Relaxed point defects in Be2GeSiAs4 (I-4)

Each is one defect in a periodic cell, named by the atoms that it adds and removes. Nearby atoms may have rearranged, and its site needn't be the most stable one. Unless it was free, the lattice is the bulk crystal's, which may come from another functional.

P in place of one Ge atom (As24Be12Ge5PSi6, charge -1), relaxed in r2SCAN:
48
Lattice="2.684 -8.0519 -5.372 2.684 8.0519 -5.372 8.0519 -2.684 5.372" pbc="T T T"
Be 5.359 -2.69 -8.053
Be 5.364 2.665 -8.059
Si 8.038 -0.026 -8.039
As 3.98 -3.906 -6.734
As 6.766 -1.519 -6.728
As 3.964 1.5 -6.729
Ge 5.355 -5.376 -5.353
Be 8.035 -2.709 -5.356
P 5.361 -0.01 -5.372
Be 8.046 2.665 -5.388
Ge 5.361 5.351 -5.364
Ge 10.711 -0.017 -5.345
As 3.886 -6.773 -3.991
As 6.831 -4.001 -3.975
As 12.202 -3.994 -3.983
As 3.879 -1.4 -3.994
As 9.234 -1.416 -3.978
As 6.851 1.396 -3.979
As 3.879 3.974 -3.987
Be 8.053 -5.393 -2.683
Si 5.359 -2.675 -2.684
Si 10.74 -2.684 -2.664
Be 2.688 -0.007 -2.685
Be 8.037 -0.021 -2.688
Si 5.356 2.672 -2.686
Si 10.724 2.663 -2.68
Be 8.04 5.352 -2.686
As 9.405 -9.534 -1.354
As 6.67 -6.596 -1.367
As 4.057 -4.169 -1.375
As 9.416 -4.168 -1.366
As 1.301 -1.234 -1.368
As 6.669 -1.224 -1.357
As 4.047 1.208 -1.354
As 9.433 1.183 -1.365
As 6.645 4.166 -1.372
Be 10.728 -5.377 -0.017
Ge 8.051 -2.689 0.022
Be 5.363 -0.007 -0.002
Be 10.728 -0.015 0.012
Ge 8.046 2.684 -0.017
Be 10.725 5.349 -0.005
As 9.519 -6.675 1.379
As 6.563 -4.088 1.377
As 4.148 -1.312 1.378
As 9.524 -1.298 1.395
As 6.58 1.293 1.374
Si 8.033 -0.008 2.698

P in place of one Ge atom (As64Be32Ge15PSi16, charge +1), relaxed in r2SCAN:
128
Lattice="10.7359 10.7359 0 -10.7359 10.7359 0 0 10.7359 10.7441" pbc="T T T"
Be -5.363 5.377 0.001
Be 0.01 5.377 0.001
Be 5.373 5.383 0
Ge -2.681 8.047 0.006
Ge 2.692 8.04 0.002
Be 0.004 10.747 0.006
Ge -2.692 13.422 0.003
Ge 2.681 13.406 0.004
Be 0 16.119 0.002
As -1.219 20.16 1.349
As -1.223 4.046 1.369
As -4.148 6.676 1.379
As 1.218 6.682 1.378
As -6.599 9.422 1.366
As -1.222 9.43 1.361
As 4.145 9.431 1.358
As -4.146 12.047 1.38
As 1.217 12.044 1.383
As -9.514 12.053 1.37
As 6.599 12.05 1.388
As -6.586 14.8 1.359
As -1.22 14.795 1.357
As 4.146 14.794 1.356
As -4.15 17.416 1.381
As 1.223 17.428 1.391
Si -2.678 5.367 2.689
Si 2.693 5.377 2.679
Be -5.364 8.065 2.688
Be 0.003 8.068 2.688
Be 5.365 8.065 2.683
Si -2.679 10.738 2.688
Si 2.685 10.733 2.689
Si -8.045 10.765 2.683
Be -10.702 13.431 2.694
Be -5.36 13.439 2.682
Be 0 13.433 2.687
Be 5.369 13.432 2.689
Si -2.685 16.099 2.681
Si 2.686 16.101 2.687
Be -0.029 18.806 2.696
Si -2.681 21.442 2.686
As -1.369 6.832 4.006
As -3.985 9.27 3.999
As 1.377 9.272 4.004
As -6.725 12.203 4.007
As -1.369 12.199 4.008
As 3.997 12.198 4.005
As -3.986 14.638 4.003
As 1.38 14.637 4.001
As 6.754 14.633 4
As -9.35 14.654 4
As -6.739 17.572 4.007
As -1.372 17.554 4.007
As 3.994 17.571 4.004
As -3.998 20.003 4.007
As 1.347 20.047 4.037
As -1.337 22.9 4.043
Be -8.05 13.429 5.346
Be -2.675 18.8 5.35
Be -2.677 8.065 5.372
Be 2.686 8.066 5.373
Ge -5.357 10.726 5.37
Ge 0 10.73 5.372
Ge 5.359 10.729 5.374
Be -2.678 13.43 5.372
Be 2.688 13.429 5.372
Ge -10.733 16.105 5.372
Ge -5.368 16.097 5.364
Ge -0.001 16.085 5.373
Ge 5.369 16.097 5.379
Be 2.687 18.803 5.396
P 0.002 21.466 5.372
Be -2.679 24.164 5.399
As -3.904 12.111 6.729
As 1.463 12.111 6.728
As -9.272 17.482 6.732
As -3.902 17.483 6.733
As 1.466 17.47 6.726
As 6.833 17.483 6.728
As -1.428 20.134 6.716
As 1.426 22.817 6.694
As -3.92 22.852 6.733
As -1.464 9.365 6.75
As -6.839 14.724 6.754
As -1.465 14.727 6.755
As 3.9 14.731 6.751
As -6.835 20.098 6.754
As 3.916 20.095 6.751
As -1.47 25.479 6.75
Be 2.68 21.455 8.049
Si 0 8.054 8.056
Be -2.681 10.75 8.058
Be 2.684 10.752 8.058
Si -5.365 13.416 8.057
Si 0.006 13.417 8.057
Si 5.363 13.426 8.064
Be -8.051 16.119 8.056
Be -2.683 16.115 8.057
Be 2.689 16.115 8.062
Be 8.05 16.126 8.063
Si -5.367 18.787 8.057
Si 0.031 18.786 8.059
Si 5.378 18.785 8.064
Be -2.68 21.518 8.052
Si -0.029 24.158 8.061
As -1.301 11.954 9.372
As -4.055 14.88 9.38
As 1.314 14.882 9.378
As -6.671 17.321 9.376
As -1.309 17.334 9.366
As 4.065 17.323 9.372
As -4.041 20.246 9.367
As -9.423 20.251 9.375
As 1.318 20.251 9.388
As 6.684 20.254 9.38
As -6.675 22.691 9.376
As -1.311 22.693 9.386
As 4.049 22.692 9.362
As -4.056 25.624 9.377
As 1.318 25.607 9.37
As -1.304 28.063 9.375
Be 0.007 10.748 10.739
Ge -2.678 13.408 10.74
Ge -8.055 18.782 10.738
Be -5.359 21.49 10.743
Be 5.369 21.481 10.743
Ge -8.044 24.158 10.741
Ge -2.689 29.512 10.742

P in place of one Ge atom (As64Be32Ge15PSi16, atomic moments summing to 0.5 μB), relaxed in r2SCAN:
128
Lattice="10.7359 10.7359 0 -10.7359 10.7359 0 0 10.7359 10.7441" pbc="T T T"
Be 5.372 5.373 -0.001
Ge -2.68 8.048 0
Ge 2.686 8.039 0.003
Be 0.005 10.742 0.001
Ge -8.053 13.412 0.005
Ge 2.684 13.418 0.003
Be 0.002 16.122 0.003
Ge -2.687 18.781 0.003
As -1.227 4.06 1.363
As -4.148 6.677 1.378
As 1.217 6.671 1.378
As -6.598 9.43 1.369
As -1.22 9.428 1.364
As 4.147 9.427 1.358
As -9.521 12.043 1.379
As -4.148 12.045 1.375
As 1.219 12.043 1.378
As 6.567 12.046 1.367
As -6.59 14.794 1.362
As -1.223 14.799 1.357
As 4.144 14.805 1.363
As -4.152 17.409 1.377
As 1.218 17.425 1.389
As -1.226 20.166 1.36
Be 0 2.69 2.684
Be -5.366 8.067 2.687
Be 0.004 8.062 2.687
Be 5.365 8.062 2.682
Si -2.683 10.737 2.688
Si 2.685 10.733 2.686
Si 8.043 10.738 2.673
Be -5.364 13.432 2.684
Be -0.002 13.432 2.682
Be 5.365 13.433 2.685
Si -8.052 16.099 2.688
Si -2.687 16.098 2.685
Si 2.68 16.108 2.695
Si 8.056 16.105 2.694
Be -0.018 18.811 2.697
Si 2.675 21.48 2.698
As -1.366 6.83 4.011
As -3.991 9.272 4.004
As 1.378 9.271 4.004
As -6.734 12.198 4.006
As -1.37 12.199 4.007
As 3.997 12.195 4.007
As -9.362 14.63 4
As -3.996 14.641 4.004
As 1.375 14.634 4.003
As 6.754 14.628 4.001
As -6.738 17.563 4.003
As -1.372 17.558 4.002
As 3.989 17.58 4.007
As -3.994 20.009 3.992
As 1.356 20.013 4.038
As -1.389 22.922 3.994
Be -2.673 18.806 5.347
Be -2.681 8.061 5.372
Be 2.687 8.058 5.368
Ge 0 10.73 5.373
Be -8.047 13.426 5.363
Be -2.683 13.431 5.368
Be 2.689 13.429 5.372
Ge -5.367 16.104 5.379
Ge -0.001 16.091 5.371
Ge 5.368 16.098 5.366
Be 2.68 18.8 5.392
Ge -5.367 21.462 5.371
P 0.01 21.476 5.378
Ge 5.367 21.462 5.377
Be -2.678 24.16 5.379
Ge 0.001 26.826 5.373
As -1.465 9.359 6.749
As -3.904 12.111 6.731
As 1.462 12.113 6.732
As -1.465 14.726 6.749
As 3.905 14.729 6.748
As -9.277 17.481 6.73
As -3.891 17.494 6.733
As 1.463 17.469 6.735
As 6.832 17.476 6.732
As -6.835 20.097 6.747
As -1.439 20.107 6.715
As -3.907 22.848 6.731
As -6.843 14.724 6.75
As 3.905 20.091 6.757
As 1.493 22.843 6.753
As -1.46 25.456 6.752
Si 0.017 18.795 8.05
Be -2.666 21.499 8.043
Be -2.683 10.745 8.057
Be 2.687 10.751 8.056
Si -5.368 13.418 8.055
Si 0.003 13.42 8.061
Si 5.368 13.419 8.058
Be -8.05 16.122 8.056
Be -2.679 16.118 8.055
Be 2.69 16.111 8.059
Be 8.055 16.112 8.056
Si -5.363 18.794 8.055
Si 5.373 18.781 8.061
Be 2.693 21.47 8.068
Si 0.009 24.151 8.062
Si 0 29.522 8.061
As -1.306 11.953 9.372
As -4.055 14.883 9.375
As 1.317 14.882 9.38
As -6.671 17.328 9.374
As -1.303 17.33 9.365
As 4.063 17.318 9.376
As 1.319 20.247 9.382
As 6.68 20.247 9.376
As -9.423 20.254 9.375
As -4.04 20.253 9.368
As -6.674 22.692 9.377
As -1.299 22.69 9.375
As 4.061 22.694 9.374
As -4.053 25.615 9.377
As 1.316 25.626 9.378
As -1.31 28.057 9.375
Be 0.001 10.745 10.743
Be -5.364 16.115 10.742
Be 0.003 16.112 10.741
Be -5.362 21.484 10.741
Be 5.365 21.479 10.736
Ge -2.681 24.149 10.741
Ge 8.049 24.146 10.742
Ge 2.681 29.523 10.743

P in place of one Ge atom (As24Be12Ge5PSi6, atomic moments summing to 0.4 μB), relaxed in HSE06:
48
Lattice="2.684 -8.0519 -5.372 2.684 8.0519 -5.372 8.0519 -2.684 5.372" pbc="T T T"
Be 5.357 -2.677 -8.05
Si 8.049 -0.002 -8.049
As 3.992 -3.906 -6.737
As 6.746 -1.469 -6.708
As 3.998 1.476 -6.713
Ge 5.364 -5.37 -5.367
Be 8.052 -2.699 -5.361
P 5.366 0.002 -5.379
Ge 10.732 -0.006 -5.359
Ge 5.364 5.365 -5.371
As 3.899 -6.755 -4.002
As 6.835 -4 -3.995
As 12.21 -3.996 -4.003
As 3.92 -1.365 -4.019
As 9.27 -1.396 -3.988
As 6.826 1.366 -4.021
As 3.888 3.997 -3.994
Be 2.7 -5.38 -2.687
Be 8.059 -5.379 -2.69
Si 5.383 -2.672 -2.69
Si 10.754 -2.692 -2.676
Be 2.696 0.01 -2.698
Be 8.044 -0.023 -2.698
Si 5.355 2.676 -2.702
Si 10.737 2.673 -2.69
Be 8.048 5.359 -2.69
As 9.416 -9.52 -1.364
As 6.685 -6.59 -1.366
As 9.422 -4.154 -1.367
As 4.058 -4.143 -1.378
As 1.318 -1.225 -1.379
As 6.679 -1.217 -1.357
As 4.053 1.22 -1.362
As 9.422 1.207 -1.378
As 6.666 4.146 -1.38
Be 5.368 -5.376 -0.029
Be 10.744 -5.366 -0.022
Ge 8.049 -2.69 0.005
Be 5.367 0.003 -0.003
Be 10.727 -0.005 0.007
Ge 8.052 2.684 -0.012
As 9.528 -6.678 1.376
As 6.575 -4.077 1.373
As 4.146 -1.311 1.375
As 9.514 -1.307 1.373
As 6.588 1.306 1.369
Si 8.047 -0.002 2.686
Be 8.055 -2.689 5.354

P in place of one Ge atom (As24Be12Ge5PSi6, charge -1), relaxed in HSE06:
48
Lattice="2.684 -8.0519 -5.372 2.684 8.0519 -5.372 8.0519 -2.684 5.372" pbc="T T T"
Be 5.36 2.659 -8.052
Be 5.358 -2.682 -8.041
Si 8.037 -0.023 -8.038
As 3.979 -3.908 -6.728
As 6.771 -1.517 -6.72
As 3.951 1.505 -6.727
Ge 5.351 -5.382 -5.351
Be 8.043 -2.701 -5.354
P 5.35 -0.009 -5.379
Be 2.68 2.679 -5.357
Be 8.044 2.67 -5.388
Ge 5.357 5.341 -5.36
Ge 10.707 -0.019 -5.342
As 3.878 -6.775 -3.993
As 6.835 -4.005 -3.988
As 12.204 -4.006 -3.995
As 3.878 -1.394 -3.998
As 9.231 -1.408 -3.966
As 6.855 1.382 -3.996
As 3.875 3.979 -3.972
Be 8.05 -5.384 -2.676
Si 5.36 -2.68 -2.698
Si 10.75 -2.688 -2.672
Be 2.695 -0.005 -2.683
Be 8.027 -0.018 -2.681
Si 5.366 2.66 -2.7
Si 10.74 2.661 -2.683
Be 8.034 5.356 -2.683
As 9.405 -9.525 -1.357
As 6.671 -6.596 -1.361
As 4.055 -4.165 -1.377
As 9.416 -4.155 -1.361
As 1.31 -1.231 -1.364
As 6.663 -1.23 -1.354
As 9.436 1.185 -1.369
As 6.638 4.162 -1.372
As 4.051 1.212 -1.348
Be 10.727 -5.37 -0.016
Ge 8.039 -2.696 0.029
Be 5.367 -0.004 0.003
Ge 8.043 2.678 -0.026
Be 10.721 5.349 -0.011
As 9.528 -6.684 1.374
As 6.557 -4.093 1.391
As 4.144 -1.312 1.374
As 9.531 -1.308 1.382
As 6.578 1.302 1.38
Si 8.044 -0.01 2.687
